Relaxed point defects in SrSiO3 (Pm-3m)

Each is one defect in a periodic cell, named by the atoms that it adds and removes. Nearby atoms may have rearranged, and its site needn't be the most stable one. Unless it was free, the lattice is the bulk crystal's, which may come from another functional.

Sc in place of one Si atom (O48ScSi15Sr16, charge -1), loosely relaxed in r2SCAN:
80
Lattice="7.3156 7.3156 0 7.3156 0 -7.3156 0 7.3156 -7.3156" pbc="T T T"
Sc 9.143 9.141 -12.803
Si 12.802 12.801 -12.803
Sr 7.304 3.668 -10.962
O 5.487 5.484 -10.965
Sr 3.669 7.299 -10.961
Sr 7.31 7.309 -10.971
Sr 10.977 10.98 -10.964
O 9.144 9.144 -10.789
O 5.487 3.665 -9.146
O 3.668 5.486 -9.144
Si 5.486 5.484 -9.145
O 7.306 5.485 -9.145
Si 9.145 5.484 -9.145
O 5.487 7.303 -9.146
O 9.143 7.294 -9.121
Si 5.486 9.142 -9.144
O 7.295 9.142 -9.121
Si 9.144 9.142 -9.104
O 10.993 9.141 -9.122
Si 12.801 9.142 -9.145
O 9.143 10.992 -9.12
Si 9.145 12.8 -9.145
Sr 3.67 3.669 -7.332
Sr 7.308 3.661 -7.321
O 5.486 5.484 -7.326
O 9.144 5.508 -7.336
Sr 3.665 7.308 -7.322
Sr 7.3 7.301 -7.327
Sr 10.987 7.299 -7.329
O 5.51 9.143 -7.336
O 9.144 9.142 -7.308
O 12.777 9.142 -7.336
Sr 7.302 10.984 -7.328
O 9.144 12.776 -7.336
Si 5.445 1.827 -5.487
O 7.13 1.827 -5.487
O 5.461 3.676 -5.486
O 9.145 3.84 -5.486
Si 1.828 5.442 -5.487
O 3.677 5.46 -5.487
Si 5.486 5.485 -5.488
O 7.295 5.508 -5.488
Si 9.144 5.526 -5.487
O 10.993 5.507 -5.488
O 1.829 7.128 -5.49
O 5.509 7.294 -5.486
O 9.144 7.321 -5.488
O 12.777 7.294 -5.487
O 3.842 9.144 -5.486
Si 5.528 9.142 -5.487
O 7.323 9.143 -5.487
Si 9.144 9.142 -5.488
O 10.964 9.143 -5.487
O 5.509 10.992 -5.486
O 9.144 10.962 -5.488
O 7.295 12.776 -5.487
Sr 7.312 3.661 -3.653
Sr 3.663 7.306 -3.653
O 9.144 9.142 -3.668
O 5.462 1.827 -3.638
Sr 3.667 3.669 -3.644
O 1.828 5.461 -3.638
O 5.486 5.484 -3.649
O 9.143 5.509 -3.638
Sr 7.303 7.301 -3.647
O 5.51 9.143 -3.638
Si 1.828 1.827 -1.872
O 3.677 1.827 -1.854
O 1.827 3.676 -1.852
O 9.143 7.293 -1.853
O 7.295 9.142 -1.854
O 5.487 3.665 -1.831
O 3.667 5.485 -1.83
Si 5.486 5.485 -1.829
O 7.305 5.485 -1.83
O 5.487 7.303 -1.83
O 1.828 1.824 -0.186
Sr 3.664 3.661 -0.009
O 5.486 5.484 -0.01
Sr 7.308 7.307 -0.005

Sc in place of one Si atom (O48ScSi15Sr16, charge +1, atomic moments summing to 1.8 μB), loosely relaxed in r2SCAN:
80
Lattice="7.3156 7.3156 0 7.3156 0 -7.3156 0 7.3156 -7.3156" pbc="T T T"
Sc 9.144 9.144 -12.802
Si 12.802 12.8 -12.802
Sr 7.311 3.668 -10.957
O 5.487 5.485 -10.967
Sr 7.316 7.303 -10.962
Sr 7.318 10.979 -10.959
Sr 10.97 10.981 -10.957
Sr 10.976 14.611 -10.958
O 9.145 9.143 -10.781
O 5.487 3.663 -9.144
O 3.667 5.485 -9.144
Si 5.486 5.484 -9.145
O 7.306 5.484 -9.145
Si 9.143 5.483 -9.145
O 5.486 7.305 -9.145
O 9.144 7.294 -9.121
Si 5.486 9.142 -9.146
O 7.295 9.142 -9.12
Si 9.144 9.142 -9.093
O 10.993 9.142 -9.121
Si 12.802 9.142 -9.146
O 9.143 10.99 -9.12
Si 9.143 12.799 -9.145
Sr 7.319 3.668 -7.328
O 5.486 5.484 -7.322
O 9.144 5.511 -7.334
Sr 3.654 7.306 -7.331
Sr 7.313 7.3 -7.333
Sr 10.975 7.301 -7.333
O 5.514 9.143 -7.336
O 9.144 9.143 -7.305
O 12.775 9.143 -7.336
Sr 7.314 10.989 -7.333
Sr 10.974 10.987 -7.334
O 9.144 12.774 -7.335
Si 5.427 1.827 -5.488
O 7.116 1.827 -5.488
O 5.459 3.676 -5.488
O 9.144 3.853 -5.484
Si 1.829 5.43 -5.488
O 3.678 5.46 -5.487
Si 5.486 5.485 -5.486
O 7.295 5.509 -5.487
Si 9.144 5.542 -5.488
O 10.993 5.509 -5.488
O 1.828 7.119 -5.489
O 5.513 7.293 -5.488
O 9.144 7.326 -5.487
O 12.775 7.293 -5.488
O 3.856 9.143 -5.487
Si 5.545 9.142 -5.488
O 7.326 9.143 -5.488
Si 9.144 9.144 -5.487
O 10.962 9.143 -5.487
O 5.512 10.992 -5.488
O 9.144 10.961 -5.486
O 7.295 12.776 -5.487
O 5.486 5.484 -3.651
O 9.144 9.141 -3.668
O 5.458 1.826 -3.64
Sr 3.661 3.669 -3.64
O 1.828 5.458 -3.641
O 9.144 5.511 -3.64
Sr 3.657 7.301 -3.646
Sr 7.311 7.296 -3.643
O 5.513 9.142 -3.64
Si 1.828 1.825 -1.881
O 3.678 1.825 -1.855
O 1.828 3.673 -1.855
O 9.144 7.292 -1.856
O 7.295 9.141 -1.854
O 5.486 3.663 -1.829
O 3.665 5.485 -1.829
Si 5.485 5.484 -1.829
O 7.304 5.484 -1.83
O 5.486 7.305 -1.829
O 1.828 1.824 -0.192
Sr 3.653 3.667 -0.014
O 5.486 5.484 -0.006
Sr 7.319 7.304 -0.015

Sc in place of one Si atom (O48ScSi15Sr16, atomic moments summing to 0.9 μB), loosely relaxed in r2SCAN:
80
Lattice="7.3156 7.3156 0 7.3156 0 -7.3156 0 7.3156 -7.3156" pbc="T T T"
Sc 9.143 9.143 -12.802
Si 12.802 12.801 -12.804
Sr 7.309 3.666 -10.959
O 5.488 5.484 -10.968
Sr 3.664 7.299 -10.958
Sr 7.313 7.306 -10.966
Sr 7.316 10.98 -10.96
Sr 10.973 10.982 -10.957
O 9.144 9.143 -10.782
O 5.488 3.663 -9.146
O 3.669 5.485 -9.145
Si 5.488 5.483 -9.146
O 7.308 5.485 -9.145
Si 9.145 5.484 -9.145
O 5.488 7.304 -9.147
O 9.142 7.295 -9.118
Si 5.486 9.142 -9.144
O 7.295 9.141 -9.121
Si 9.144 9.143 -9.095
O 10.992 9.141 -9.121
Si 12.801 9.142 -9.144
O 9.142 10.991 -9.117
Si 9.145 12.8 -9.145
Sr 3.668 3.669 -7.336
Sr 7.31 3.661 -7.327
O 5.488 5.484 -7.324
O 9.143 5.511 -7.333
Sr 3.663 7.301 -7.331
Sr 7.303 7.304 -7.328
Sr 10.985 7.302 -7.332
O 5.51 9.142 -7.334
O 9.144 9.142 -7.304
O 12.775 9.142 -7.334
Sr 7.304 10.981 -7.332
O 9.142 12.774 -7.335
Si 5.431 1.827 -5.487
O 7.119 1.827 -5.486
O 5.46 3.676 -5.485
O 9.145 3.849 -5.486
Si 1.828 5.432 -5.487
O 3.677 5.459 -5.488
Si 5.486 5.486 -5.488
O 7.295 5.509 -5.488
Si 9.144 5.537 -5.486
O 10.993 5.509 -5.488
O 1.829 7.12 -5.492
O 5.51 7.294 -5.486
O 9.145 7.325 -5.489
O 12.775 7.294 -5.486
O 3.854 9.142 -5.487
Si 5.542 9.143 -5.487
O 7.327 9.143 -5.487
Si 9.143 9.142 -5.487
O 10.96 9.144 -5.486
O 5.51 10.992 -5.486
O 9.145 10.959 -5.489
O 7.295 12.775 -5.489
O 5.487 5.484 -3.652
O 9.145 9.141 -3.671
O 5.46 1.827 -3.639
Sr 3.662 3.67 -3.638
O 1.827 5.46 -3.641
O 9.143 5.512 -3.64
Sr 3.659 7.304 -3.645
Sr 7.308 7.302 -3.646
O 5.511 9.142 -3.639
Si 1.828 1.827 -1.88
O 3.677 1.824 -1.854
O 1.827 3.674 -1.853
O 9.142 7.294 -1.854
O 7.295 9.14 -1.854
O 5.487 3.663 -1.831
O 3.666 5.486 -1.829
Si 5.485 5.484 -1.83
O 7.305 5.486 -1.829
O 5.487 7.304 -1.832
O 1.829 1.823 -0.192
Sr 3.662 3.664 -0.017
O 5.487 5.484 -0.008
Sr 7.308 7.306 -0.011
